Relaxed point defects in BaTi6O13 (P-1)

Each is one defect in a periodic cell, named by the atoms that it adds and removes. Nearby atoms may have rearranged, and its site needn't be the most stable one. Unless it was free, the lattice is the bulk crystal's, which may come from another functional.

Sc in place of one Ba atom (Ba5O78ScTi36, charge +1), loosely relaxed in r2SCAN:
120
Lattice="-4.8654 1.9494 9.3232 -6.4695 4.5915 -9.3516 -11.1086 -6.6417 0" pbc="T T T"
O -13.676 0.113 -8.067
Sc -15.507 -0.414 -7.286
Ti -8.522 2.599 -7.049
Ti -13.078 1.849 -6.776
O -14.819 1.236 -5.993
O -7.779 4.265 -5.984
O -12.035 0.487 -5.929
O -7.247 1.487 -5.879
O -16.212 -3.157 -5.832
O -14.201 -1.321 -5.825
O -16.82 -0.438 -5.67
O -9.949 2.39 -5.729
O -9.352 -0.396 -5.623
Ti -14.492 -2.89 -4.693
Ti -17.546 -2.12 -4.734
Ti -7.535 0.054 -4.69
Ti -10.567 0.761 -4.721
Ti -10.859 3.728 -4.683
Ti -15.039 -0.018 -4.459
O -15.691 -1.665 -3.737
O -18.402 -0.781 -3.653
O -11.498 2.116 -3.667
O -4.028 2.177 -3.688
O -10.94 -0.76 -3.623
O -8.846 1.12 -3.566
O -13.057 -2.586 -3.461
O -16.327 1.081 -3.538
O -6.677 3.083 -3.524
O -9.412 4.011 -3.48
O -13.627 0.238 -3.367
O -6.193 0.265 -3.394
Ti -11.975 -3.954 -2.635
Ti -8.347 2.666 -2.636
Ti -12.888 1.9 -2.33
Ti -5.435 1.944 -2.343
Ti -20.184 -1.092 -2.184
Ti -12.642 -1.089 -2.166
Ti -5.203 -1.004 -2.223
O -19.535 0.487 -1.424
O -12.045 0.519 -1.378
O -4.572 0.553 -1.403
O -7.855 4.323 -1.352
O -10.784 -4.798 -1.338
O -11.461 -2.279 -1.317
O -14.628 1.773 -1.327
O -7.132 1.811 -1.337
O -15.978 -3.342 -1.218
O -8.529 -3.285 -1.214
Ba -16.777 -0.532 -1.199
Ba -9.246 -0.471 -1.238
O -12.394 3.271 -1.217
O -13.211 -4.15 -1.104
O -6.579 -1.365 -1.054
O -17.103 2.431 -1.128
O -9.601 2.448 -1.145
O -10.47 5.145 -1.124
O -14.043 -1.412 -1.044
Ti -14.485 -3.108 -0.211
Ti -7.029 -3.034 -0.242
Ti -10.871 3.504 -0.245
Ti -15.429 2.933 0.144
Ti -7.94 2.994 0.14
Ti -11.556 -3.671 0.178
O -15.891 1.252 0.999
O -8.39 1.298 1.002
O -9.228 3.997 1.038
O -11.973 -5.315 1.051
O -12.806 -2.604 1.075
O -5.399 -2.591 1.092
O -10.03 -3.436 1.22
Ba -13.197 0.383 1.182
Ba -5.708 0.43 1.191
O -13.964 3.175 1.169
O -6.447 3.202 1.163
O -11.712 4.653 1.24
O -14.572 -4.452 1.293
O -15.285 -1.932 1.28
O -7.833 -1.904 1.296
O -17.824 -0.698 1.343
O -10.4 -0.618 1.34
O -10.985 2.142 1.252
O -2.897 -0.598 1.355
Ti -9.785 1.029 2.139
Ti -17.206 0.845 2.177
Ti -2.267 0.974 2.171
Ti -16.995 -2.082 2.276
Ti -9.533 -1.87 2.349
Ti -10.453 3.945 2.51
Ti -14.089 -2.778 2.57
O -16.253 -0.376 3.347
O -8.779 -0.368 3.339
O -13.022 -4.127 3.424
O -9.406 2.528 3.381
O -15.746 -3.199 3.465
O -13.588 -1.227 3.497
O -6.136 -1.218 3.506
O -18.419 -2.255 3.613
O -10.933 -2.234 3.626
O -11.494 0.654 3.576
O -4.029 0.673 3.587
O -6.756 1.58 3.706
Ti -14.887 -0.129 4.633
Ti -7.4 -0.082 4.644
Ti -7.962 2.751 4.603
Ti -11.612 -3.822 4.657
Ti -11.898 -0.861 4.656
Ti -4.922 1.993 4.679
O -13.096 0.288 5.565
O -5.634 0.313 5.569
O -12.519 -2.512 5.667
O -8.348 1.219 5.692
O -17.354 -3.547 5.776
O -15.187 -1.582 5.808
O -7.706 -1.57 5.807
O -10.437 -0.619 5.876
O -14.7 -4.404 5.953
Ti -9.345 -1.92 6.737
Ti -13.941 -2.751 7.033
O -8.88 -0.306 7.991
Ba -6.583 1.503 8.141

Sc in place of one Ba atom (Ba5O78ScTi36, atomic moments summing to 0.9 μB), loosely relaxed in r2SCAN:
120
Lattice="-4.8654 1.9494 9.3232 -6.4695 4.5915 -9.3516 -11.1086 -6.6417 0" pbc="T T T"
O -13.682 0.122 -8.089
Sc -15.515 -0.406 -7.295
Ti -8.524 2.602 -7.047
Ti -13.1 1.851 -6.774
O -14.824 1.268 -6.009
O -7.786 4.267 -5.977
O -14.207 -1.312 -5.89
O -12.037 0.492 -5.937
O -7.252 1.484 -5.881
O -16.218 -3.152 -5.847
O -16.824 -0.44 -5.677
O -9.948 2.391 -5.728
O -9.354 -0.393 -5.63
Ti -14.509 -2.852 -4.699
Ti -17.537 -2.124 -4.72
Ti -7.533 0.051 -4.684
Ti -10.572 0.765 -4.729
Ti -10.864 3.728 -4.677
Ti -15.011 -0.076 -4.472
O -15.772 -1.67 -3.712
O -18.417 -0.769 -3.651
O -11.495 2.115 -3.666
O -4.031 2.163 -3.655
O -10.929 -0.756 -3.625
O -8.847 1.119 -3.566
O -16.327 1.089 -3.538
O -6.687 3.069 -3.526
O -9.415 4.011 -3.471
O -13.044 -2.575 -3.445
O -13.6 0.238 -3.356
O -6.191 0.263 -3.394
Ti -11.983 -3.939 -2.641
Ti -8.349 2.664 -2.633
Ti -12.893 1.89 -2.331
Ti -5.429 1.94 -2.344
Ti -20.184 -1.083 -2.181
Ti -12.645 -1.083 -2.161
Ti -5.186 -1.01 -2.226
O -19.546 0.494 -1.407
O -12.034 0.519 -1.367
O -4.571 0.549 -1.394
O -7.853 4.328 -1.352
O -10.781 -4.79 -1.337
O -11.455 -2.278 -1.313
O -14.624 1.771 -1.325
O -7.139 1.812 -1.334
O -15.98 -3.344 -1.206
O -8.526 -3.273 -1.222
Ba -16.772 -0.528 -1.211
Ba -9.241 -0.471 -1.238
O -12.389 3.27 -1.217
O -13.209 -4.15 -1.098
O -6.577 -1.363 -1.067
O -17.102 2.438 -1.134
O -9.606 2.455 -1.14
O -10.473 5.156 -1.12
O -14.046 -1.41 -1.036
Ti -14.486 -3.106 -0.204
Ti -7.022 -3.028 -0.244
Ti -10.873 3.514 -0.243
Ti -15.44 2.933 0.143
Ti -7.938 2.997 0.139
Ti -11.554 -3.676 0.175
O -15.899 1.259 0.998
O -8.39 1.302 1.003
O -9.225 4.005 1.036
O -11.945 -5.323 1.063
O -12.802 -2.605 1.077
O -5.403 -2.582 1.086
O -10.029 -3.418 1.209
Ba -13.207 0.388 1.178
Ba -5.704 0.431 1.188
O -13.969 3.179 1.169
O -6.442 3.193 1.157
O -11.715 4.656 1.243
O -14.56 -4.459 1.296
O -15.277 -1.936 1.284
O -7.833 -1.883 1.283
O -17.823 -0.705 1.332
O -10.401 -0.605 1.333
O -10.984 2.147 1.258
O -2.898 -0.591 1.358
Ti -9.783 1.031 2.141
Ti -17.232 0.842 2.172
Ti -2.25 0.972 2.183
Ti -17.005 -2.088 2.282
Ti -9.527 -1.864 2.343
Ti -10.455 3.946 2.511
Ti -14.083 -2.78 2.572
O -16.255 -0.37 3.337
O -8.778 -0.358 3.34
O -13.008 -4.122 3.424
O -9.404 2.534 3.38
O -15.735 -3.204 3.468
O -13.588 -1.223 3.491
O -6.132 -1.22 3.508
O -18.382 -2.278 3.614
O -10.934 -2.22 3.619
O -11.499 0.656 3.574
O -4.027 0.671 3.592
O -6.741 1.574 3.717
Ti -14.887 -0.126 4.628
Ti -7.405 -0.059 4.65
Ti -7.96 2.798 4.602
Ti -11.588 -3.82 4.662
Ti -11.893 -0.866 4.656
Ti -4.924 1.997 4.677
O -13.1 0.292 5.561
O -5.627 0.309 5.58
O -12.52 -2.508 5.666
O -8.341 1.224 5.7
O -17.346 -3.548 5.787
O -15.185 -1.579 5.806
O -7.693 -1.569 5.809
O -10.44 -0.618 5.872
O -14.696 -4.403 5.957
Ti -9.341 -1.938 6.723
Ti -13.943 -2.743 7.034
O -8.872 -0.3 7.992
Ba -6.586 1.506 8.147

Sc in place of one Ba atom (Ba5O78ScTi36, charge +1), relaxed in HSE06:
120
Lattice="-4.8654 1.9494 9.3232 -6.4695 4.5915 -9.3516 -11.1086 -6.6417 0" pbc="T T T"
O -13.671 0.1 -8.056
Sc -15.494 -0.38 -7.264
Ti -8.519 2.596 -7.042
Ti -13.08 1.853 -6.767
O -14.81 1.237 -5.98
O -7.76 4.271 -5.982
O -12.024 0.496 -5.941
O -7.239 1.473 -5.878
O -14.22 -1.317 -5.812
O -5.103 3.471 -5.837
O -16.815 -0.432 -5.672
O -9.939 2.398 -5.717
O -9.349 -0.386 -5.612
Ti -14.492 -2.884 -4.698
Ti -17.542 -2.118 -4.742
Ti -7.53 0.048 -4.688
Ti -10.568 0.759 -4.719
Ti -10.856 3.73 -4.681
Ti -15.043 -0.02 -4.451
O -15.691 -1.665 -3.746
O -18.386 -0.775 -3.681
O -11.51 2.107 -3.676
O -4.038 2.173 -3.7
O -10.932 -0.756 -3.64
O -8.843 1.127 -3.56
O -16.325 1.088 -3.536
O -6.686 3.097 -3.526
O -9.427 4.004 -3.468
O -13.07 -2.592 -3.45
O -13.649 0.233 -3.366
O -6.21 0.259 -3.392
Ti -11.973 -3.952 -2.643
Ti -8.346 2.667 -2.644
Ti -12.891 1.901 -2.335
Ti -5.436 1.947 -2.349
Ti -20.223 -1.104 -2.173
Ti -5.241 -1.012 -2.204
Ti -12.677 -1.101 -2.15
O -19.569 0.48 -1.45
O -10.781 -4.766 -1.352
O -12.082 0.512 -1.393
O -4.608 0.548 -1.417
O -7.133 1.842 -1.351
O -7.874 4.336 -1.356
O -11.478 -2.264 -1.32
Ba -9.255 -0.482 -1.258
O -14.634 1.807 -1.339
O -15.952 -3.375 -1.213
O -8.506 -3.313 -1.215
Ba -16.793 -0.541 -1.21
O -12.37 3.238 -1.214
O -13.198 -4.148 -1.094
O -17.099 2.441 -1.122
O -9.592 2.454 -1.138
O -10.485 5.131 -1.118
O -14.053 -1.424 -1.034
O -6.594 -1.375 -1.045
Ti -14.472 -3.127 -0.206
Ti -7.025 -3.051 -0.234
Ti -10.863 3.484 -0.238
Ti -15.438 2.948 0.138
Ti -7.946 3.009 0.133
Ti -11.554 -3.663 0.179
O -11.956 -5.307 1.047
O -15.883 1.261 0.993
O -8.376 1.306 0.996
O -9.235 3.98 1.032
O -12.808 -2.617 1.071
O -5.411 -2.6 1.088
O -10.041 -3.425 1.232
Ba -13.189 0.394 1.195
Ba -5.694 0.448 1.208
O -13.989 3.205 1.164
O -6.468 3.234 1.161
O -14.55 -4.47 1.296
O -15.279 -1.968 1.291
O -7.832 -1.929 1.31
O -10.964 2.12 1.256
O -11.709 4.614 1.255
O -17.781 -0.692 1.356
O -10.368 -0.613 1.35
O -2.857 -0.593 1.37
Ti -9.746 1.037 2.127
Ti -17.18 0.859 2.165
Ti -2.227 0.982 2.157
Ti -16.992 -2.08 2.285
Ti -9.535 -1.865 2.354
Ti -10.45 3.937 2.519
Ti -14.092 -2.782 2.58
O -16.234 -0.361 3.34
O -8.764 -0.366 3.338
O -13.007 -4.124 3.412
O -9.389 2.529 3.372
O -15.739 -3.214 3.466
O -13.59 -1.235 3.49
O -6.142 -1.223 3.501
O -18.41 -2.243 3.625
O -10.924 -2.217 3.634
O -11.502 0.65 3.592
O -4.037 0.664 3.604
O -6.759 1.586 3.717
Ti -14.89 -0.121 4.631
Ti -7.409 -0.074 4.641
Ti -7.961 2.751 4.607
Ti -11.612 -3.821 4.651
Ti -11.899 -0.855 4.656
Ti -4.922 1.983 4.679
O -12.525 -2.524 5.65
O -13.099 0.282 5.554
O -5.638 0.303 5.555
O -8.345 1.226 5.675
O -17.352 -3.54 5.781
O -15.198 -1.57 5.805
O -7.716 -1.554 5.809
O -14.72 -4.415 5.949
O -10.453 -0.619 5.889
Ti -9.343 -1.916 6.728
Ti -13.941 -2.752 7.023
O -8.9 -0.293 7.988
Ba -6.59 1.49 8.129

Sc in place of one Ba atom (Ba5O78ScTi36, atomic moments summing to 0.9 μB), loosely relaxed in HSE06:
120
Lattice="-4.8654 1.9494 9.3232 -6.4695 4.5915 -9.3516 -11.1086 -6.6417 0" pbc="T T T"
O -13.672 0.119 -8.088
Sc -15.507 -0.346 -7.291
Ti -8.523 2.605 -7.043
Ti -13.099 1.868 -6.766
O -14.818 1.274 -6.004
O -7.769 4.273 -5.986
O -14.226 -1.275 -5.875
O -12.032 0.503 -5.946
O -7.245 1.474 -5.878
O -5.121 3.469 -5.832
O -16.812 -0.427 -5.681
O -9.94 2.399 -5.718
O -9.353 -0.387 -5.617
Ti -14.507 -2.852 -4.691
Ti -17.539 -2.122 -4.723
Ti -7.528 0.05 -4.682
Ti -10.576 0.762 -4.734
Ti -10.863 3.731 -4.676
Ti -15.008 -0.101 -4.478
O -15.777 -1.653 -3.73
O -18.404 -0.768 -3.685
O -11.51 2.102 -3.676
O -4.038 2.12 -3.654
O -10.925 -0.752 -3.643
O -8.848 1.124 -3.557
O -16.324 1.093 -3.548
O -6.693 3.085 -3.523
O -9.43 4.001 -3.463
O -13.045 -2.59 -3.416
O -13.633 0.225 -3.351
O -6.213 0.255 -3.387
Ti -11.973 -3.946 -2.646
Ti -8.345 2.658 -2.639
Ti -12.893 1.887 -2.339
Ti -5.422 1.935 -2.347
Ti -20.224 -1.102 -2.175
Ti -5.22 -1.025 -2.205
Ti -12.675 -1.101 -2.14
O -19.561 0.48 -1.451
O -12.071 0.515 -1.381
O -4.612 0.539 -1.398
O -7.871 4.341 -1.354
O -10.768 -4.76 -1.342
O -11.461 -2.26 -1.308
O -14.634 1.8 -1.341
O -7.144 1.839 -1.343
O -15.949 -3.379 -1.208
O -8.497 -3.308 -1.225
Ba -16.783 -0.533 -1.228
Ba -9.25 -0.483 -1.241
O -12.37 3.236 -1.215
O -13.191 -4.146 -1.084
O -6.589 -1.369 -1.056
O -17.096 2.449 -1.131
O -9.597 2.454 -1.135
O -10.485 5.135 -1.117
O -14.053 -1.422 -1.027
Ti -14.476 -3.127 -0.194
Ti -7.016 -3.044 -0.239
Ti -10.869 3.484 -0.238
Ti -15.445 2.954 0.132
Ti -7.942 3.013 0.133
Ti -11.557 -3.652 0.171
O -11.941 -5.302 1.05
O -15.898 1.269 0.992
O -8.374 1.31 1
O -9.237 3.983 1.033
O -12.805 -2.614 1.072
O -5.41 -2.593 1.079
O -10.044 -3.386 1.214
Ba -13.194 0.4 1.197
Ba -5.697 0.445 1.214
O -13.994 3.211 1.164
O -6.463 3.229 1.152
O -14.546 -4.472 1.298
O -15.266 -1.97 1.295
O -7.829 -1.899 1.296
O -17.777 -0.696 1.342
O -10.372 -0.597 1.349
O -10.974 2.126 1.255
O -11.713 4.619 1.25
O -2.856 -0.585 1.362
Ti -9.749 1.045 2.126
Ti -17.207 0.859 2.156
Ti -2.209 0.984 2.163
Ti -17.004 -2.084 2.297
Ti -9.528 -1.847 2.359
Ti -10.454 3.945 2.52
Ti -14.086 -2.78 2.584
O -16.248 -0.354 3.341
O -8.77 -0.346 3.34
O -12.995 -4.12 3.409
O -9.392 2.537 3.37
O -15.727 -3.22 3.468
O -13.593 -1.226 3.489
O -6.138 -1.22 3.5
O -18.356 -2.3 3.616
O -10.931 -2.203 3.624
O -11.505 0.654 3.593
O -4.039 0.662 3.61
O -6.743 1.573 3.727
Ti -14.894 -0.121 4.63
Ti -7.958 2.807 4.596
Ti -11.588 -3.821 4.657
Ti -11.896 -0.857 4.661
Ti -7.416 -0.041 4.654
Ti -4.926 1.985 4.678
O -12.523 -2.522 5.648
O -13.103 0.288 5.553
O -5.631 0.299 5.571
O -8.337 1.227 5.684
O -17.342 -3.547 5.797
O -15.192 -1.571 5.802
O -7.709 -1.552 5.813
O -10.451 -0.624 5.885
O -14.72 -4.416 5.956
Ti -9.337 -1.947 6.704
Ti -13.939 -2.75 7.025
O -8.888 -0.285 7.996
Ba -6.59 1.492 8.124

Hf in place of one Ba atom (Ba5HfO78Ti36, charge +2), loosely relaxed in r2SCAN:
120
Lattice="-4.8654 1.9494 9.3232 -6.4695 4.5915 -9.3516 -11.1086 -6.6417 0" pbc="T T T"
O -13.834 0.05 -8.095
Hf -15.729 -0.405 -7.313
Ti -8.526 2.609 -7.054
Ti -13.104 1.869 -6.771
O -14.883 1.202 -6.028
O -7.767 4.275 -5.952
O -16.231 -3.123 -5.856
O -14.293 -1.325 -5.898
O -12.089 0.469 -5.936
O -7.257 1.501 -5.884
O -9.969 2.395 -5.753
O -16.817 -0.419 -5.656
O -9.372 -0.393 -5.635
Ti -14.503 -2.911 -4.699
Ti -17.541 -2.141 -4.668
Ti -7.553 0.072 -4.694
Ti -10.605 0.748 -4.742
Ti -10.849 3.722 -4.686
Ti -15.05 -0.017 -4.464
O -15.701 -1.664 -3.74
O -11.511 2.108 -3.672
O -4.047 2.186 -3.708
O -18.388 -0.78 -3.624
O -10.965 -0.766 -3.639
O -8.861 1.122 -3.577
O -13.074 -2.596 -3.458
O -16.328 1.078 -3.536
O -6.683 3.072 -3.514
O -9.41 4.007 -3.477
O -13.632 0.228 -3.379
O -6.209 0.264 -3.392
Ti -11.977 -3.973 -2.662
Ti -8.378 2.656 -2.619
Ti -12.899 1.917 -2.333
Ti -5.443 1.926 -2.332
Ti -20.175 -1.094 -2.174
Ti -12.641 -1.06 -2.199
Ti -5.233 -1.013 -2.219
O -10.778 -4.791 -1.354
O -19.548 0.491 -1.408
O -12.056 0.524 -1.389
O -4.57 0.542 -1.41
O -11.42 -2.253 -1.322
O -14.642 1.765 -1.32
O -7.128 1.81 -1.331
O -7.855 4.317 -1.348
O -15.943 -3.373 -1.204
O -8.546 -3.272 -1.23
Ba -16.767 -0.541 -1.195
Ba -9.23 -0.458 -1.234
O -12.398 3.273 -1.218
O -17.131 2.425 -1.129
O -9.602 2.439 -1.141
O -10.47 5.141 -1.125
O -13.137 -4.166 -1.042
O -14.009 -1.433 -1.047
O -6.59 -1.372 -1.043
Ti -14.464 -3.106 -0.202
Ti -7.059 -3.046 -0.24
Ti -10.872 3.511 -0.243
Ti -11.519 -3.543 0.105
Ti -15.454 2.901 0.148
Ti -7.926 2.987 0.152
O -15.951 1.245 1.004
O -8.378 1.303 1.006
O -9.224 3.993 1.042
O -12.743 -2.596 1.089
O -5.44 -2.638 1.103
O -11.546 -5.327 1.209
O -9.966 -3.357 1.18
Ba -13.204 0.379 1.179
Ba -5.62 0.447 1.218
O -10.995 2.143 1.241
O -13.992 3.202 1.162
O -6.425 3.183 1.167
O -11.707 4.646 1.235
O -14.425 -4.465 1.307
O -15.26 -1.97 1.28
O -7.83 -1.887 1.316
O -17.828 -0.736 1.326
O -10.408 -0.596 1.343
O -2.77 -0.527 1.33
Ti -13.111 -5.647 2.14
Ti -9.79 1.057 2.126
Ti -17.287 0.829 2.166
Ti -16.985 -2.093 2.279
Ti -9.532 -1.806 2.382
Ti -10.453 3.963 2.506
Ti -14.084 -2.831 2.591
O -16.286 -0.375 3.332
O -12.981 -4.146 3.442
O -8.784 -0.35 3.352
O -9.417 2.537 3.382
O -15.734 -3.217 3.465
O -13.596 -1.238 3.494
O -6.149 -1.222 3.513
O -18.422 -2.257 3.608
O -10.94 -2.231 3.637
O -11.503 0.667 3.567
O -4.053 0.659 3.611
O -6.759 1.58 3.704
Ti -11.913 -0.829 4.635
Ti -14.898 -0.135 4.612
Ti -7.968 2.741 4.591
Ti -11.613 -3.787 4.718
Ti -7.392 -0.073 4.663
Ti -4.916 1.963 4.685
O -13.114 0.295 5.553
O -5.65 0.304 5.585
O -12.528 -2.501 5.675
O -8.351 1.219 5.692
O -17.367 -3.554 5.778
O -15.205 -1.588 5.79
O -7.719 -1.578 5.807
O -10.45 -0.616 5.875
O -14.693 -4.409 5.954
Ti -9.36 -1.908 6.749
Ti -13.955 -2.756 7.038
O -8.904 -0.32 7.991
Ba -6.592 1.466 8.087

Hf in place of one Ba atom (Ba5HfO78Ti36, charge +1, atomic moments summing to 0.9 μB), loosely relaxed in r2SCAN:
120
Lattice="-4.8654 1.9494 9.3232 -6.4695 4.5915 -9.3516 -11.1086 -6.6417 0" pbc="T T T"
O -13.789 0.078 -8.104
Hf -15.633 -0.365 -7.296
Ti -8.531 2.615 -7.053
Ti -13.102 1.874 -6.781
O -14.878 1.215 -6.045
O -7.776 4.273 -5.962
O -14.279 -1.311 -5.934
O -12.082 0.479 -5.933
O -7.259 1.495 -5.884
O -16.228 -3.143 -5.848
O -16.818 -0.431 -5.687
O -9.966 2.391 -5.745
O -9.368 -0.391 -5.633
Ti -14.516 -2.879 -4.7
Ti -17.535 -2.147 -4.676
Ti -7.546 0.068 -4.689
Ti -10.601 0.754 -4.74
Ti -10.856 3.724 -4.683
Ti -15.023 -0.081 -4.457
O -15.774 -1.67 -3.717
O -11.501 2.11 -3.669
O -4.04 2.172 -3.661
O -18.404 -0.775 -3.637
O -10.948 -0.763 -3.631
O -8.857 1.117 -3.571
O -16.327 1.081 -3.542
O -6.693 3.059 -3.52
O -9.411 4.005 -3.478
O -13.059 -2.583 -3.44
O -13.606 0.232 -3.363
O -6.203 0.262 -3.392
Ti -11.984 -3.954 -2.657
Ti -8.372 2.653 -2.621
Ti -12.898 1.903 -2.334
Ti -5.434 1.925 -2.337
Ti -20.176 -1.091 -2.185
Ti -12.638 -1.068 -2.185
Ti -5.201 -1.016 -2.227
O -19.545 0.491 -1.412
O -12.044 0.525 -1.375
O -4.576 0.542 -1.395
O -7.854 4.321 -1.35
O -10.776 -4.79 -1.347
O -11.427 -2.262 -1.313
O -14.635 1.765 -1.318
O -7.14 1.81 -1.328
O -15.96 -3.364 -1.197
O -8.535 -3.274 -1.234
Ba -16.768 -0.532 -1.211
Ba -9.238 -0.463 -1.229
O -12.396 3.273 -1.219
O -13.16 -4.156 -1.053
O -6.584 -1.367 -1.061
O -17.12 2.43 -1.134
O -9.607 2.443 -1.138
O -10.468 5.146 -1.128
O -14.02 -1.419 -1.038
Ti -7.037 -3.028 -0.256
Ti -14.48 -3.093 -0.2
Ti -10.875 3.515 -0.247
Ti -11.548 -3.584 0.129
Ti -15.446 2.908 0.138
Ti -7.932 2.996 0.145
O -15.935 1.254 1.003
O -8.384 1.306 1.009
O -9.227 4 1.041
O -12.759 -2.588 1.09
O -5.431 -2.619 1.095
O -11.699 -5.307 1.153
O -9.979 -3.372 1.181
Ba -13.204 0.385 1.181
Ba -5.649 0.447 1.216
O -13.988 3.2 1.163
O -6.432 3.185 1.162
O -11.714 4.657 1.233
O -14.472 -4.457 1.306
O -15.261 -1.955 1.283
O -7.833 -1.874 1.299
O -17.819 -0.724 1.324
O -10.406 -0.588 1.341
O -2.823 -0.547 1.337
O -10.993 2.155 1.253
Ti -9.785 1.059 2.138
Ti -17.256 0.824 2.179
Ti -2.092 0.992 2.158
Ti -16.997 -2.096 2.284
Ti -9.526 -1.805 2.374
Ti -10.464 3.953 2.504
Ti -14.083 -2.812 2.588
O -16.272 -0.369 3.335
O -12.989 -4.133 3.438
O -8.786 -0.346 3.35
O -9.412 2.543 3.385
O -15.73 -3.214 3.466
O -13.591 -1.23 3.495
O -6.146 -1.223 3.511
O -18.383 -2.276 3.616
O -10.939 -2.226 3.624
O -11.501 0.665 3.57
O -4.041 0.664 3.605
O -6.749 1.573 3.719
Ti -11.9 -0.842 4.639
Ti -14.886 -0.129 4.624
Ti -7.966 2.794 4.6
Ti -11.599 -3.799 4.708
Ti -7.396 -0.049 4.669
Ti -4.925 1.971 4.681
O -13.109 0.295 5.555
O -5.639 0.303 5.589
O -12.521 -2.506 5.667
O -8.349 1.222 5.702
O -17.355 -3.553 5.79
O -15.197 -1.585 5.795
O -7.705 -1.579 5.807
O -10.445 -0.619 5.868
O -14.696 -4.408 5.954
Ti -9.351 -1.93 6.724
Ti -13.959 -2.753 7.036
O -8.892 -0.314 7.989
Ba -6.584 1.487 8.111

Hf in place of one Ba atom (Ba5HfO78Ti36, charge +2), loosely relaxed in HSE06:
120
Lattice="-4.8654 1.9494 9.3232 -6.4695 4.5915 -9.3516 -11.1086 -6.6417 0" pbc="T T T"
O -13.816 0.037 -8.086
Hf -15.7 -0.382 -7.307
Ti -8.524 2.607 -7.048
Ti -13.1 1.875 -6.771
O -14.874 1.195 -6.028
O -7.747 4.284 -5.955
O -14.299 -1.323 -5.879
O -12.076 0.48 -5.948
O -7.254 1.488 -5.881
O -16.23 -3.147 -5.846
O -16.815 -0.414 -5.658
O -9.958 2.402 -5.739
O -9.373 -0.385 -5.622
Ti -14.501 -2.909 -4.701
Ti -17.543 -2.142 -4.673
Ti -7.553 0.071 -4.686
Ti -10.608 0.746 -4.739
Ti -10.849 3.719 -4.68
Ti -15.052 -0.021 -4.46
O -15.701 -1.663 -3.752
O -18.371 -0.769 -3.654
O -10.957 -0.763 -3.656
O -11.524 2.096 -3.678
O -4.049 2.185 -3.715
O -8.861 1.131 -3.566
O -16.324 1.086 -3.54
O -6.688 3.087 -3.513
O -9.425 4 -3.466
O -13.084 -2.602 -3.447
O -13.652 0.218 -3.379
O -6.228 0.26 -3.389
Ti -11.972 -3.972 -2.67
Ti -8.374 2.659 -2.627
Ti -12.901 1.913 -2.336
Ti -5.441 1.926 -2.336
Ti -20.214 -1.105 -2.165
Ti -12.674 -1.076 -2.177
Ti -5.273 -1.025 -2.204
O -10.775 -4.763 -1.368
O -19.58 0.483 -1.436
O -12.091 0.513 -1.401
O -4.607 0.534 -1.423
O -7.873 4.333 -1.35
O -11.435 -2.242 -1.32
Ba -9.235 -0.463 -1.252
O -14.65 1.798 -1.333
O -7.128 1.843 -1.346
O -15.912 -3.407 -1.197
O -8.525 -3.3 -1.229
Ba -16.783 -0.544 -1.204
O -12.373 3.237 -1.216
O -17.127 2.435 -1.127
O -9.592 2.445 -1.137
O -10.484 5.126 -1.118
O -13.125 -4.163 -1.038
O -14.019 -1.444 -1.036
O -6.61 -1.382 -1.039
Ti -14.447 -3.126 -0.193
Ti -7.054 -3.061 -0.235
Ti -10.862 3.49 -0.235
Ti -11.523 -3.537 0.106
Ti -15.464 2.917 0.139
Ti -7.934 3.003 0.145
O -15.941 1.256 0.998
O -8.37 1.314 1
O -9.232 3.978 1.038
O -12.739 -2.603 1.082
O -5.449 -2.642 1.095
O -11.551 -5.312 1.197
O -9.976 -3.347 1.196
Ba -13.196 0.39 1.194
Ba -5.614 0.473 1.23
O -10.974 2.123 1.248
O -14.019 3.233 1.157
O -6.448 3.219 1.165
O -14.406 -4.477 1.313
O -15.252 -2.002 1.288
O -7.827 -1.909 1.328
O -17.784 -0.726 1.34
O -2.734 -0.527 1.344
O -11.703 4.61 1.251
O -10.378 -0.591 1.354
Ti -13.083 -5.64 2.128
Ti -9.752 1.064 2.119
Ti -17.253 0.841 2.159
Ti -16.979 -2.089 2.285
Ti -9.531 -1.799 2.387
Ti -10.455 3.951 2.517
Ti -14.087 -2.834 2.598
O -16.264 -0.362 3.325
O -8.771 -0.35 3.35
O -12.965 -4.14 3.428
O -9.4 2.537 3.375
O -15.726 -3.231 3.463
O -13.598 -1.244 3.485
O -6.155 -1.227 3.506
O -18.41 -2.244 3.621
O -10.931 -2.211 3.639
O -4.068 0.649 3.631
O -11.518 0.667 3.586
O -6.764 1.585 3.72
Ti -11.917 -0.826 4.631
Ti -14.901 -0.13 4.608
Ti -7.969 2.741 4.596
Ti -11.615 -3.779 4.713
Ti -7.401 -0.068 4.661
Ti -4.917 1.956 4.686
O -13.119 0.29 5.541
O -5.655 0.295 5.572
O -12.535 -2.513 5.658
O -8.349 1.225 5.675
O -17.366 -3.547 5.785
O -15.215 -1.576 5.785
O -7.726 -1.567 5.809
O -10.468 -0.617 5.885
O -14.717 -4.421 5.95
Ti -9.358 -1.901 6.735
Ti -13.958 -2.759 7.028
O -8.925 -0.307 7.983
Ba -6.603 1.444 8.079
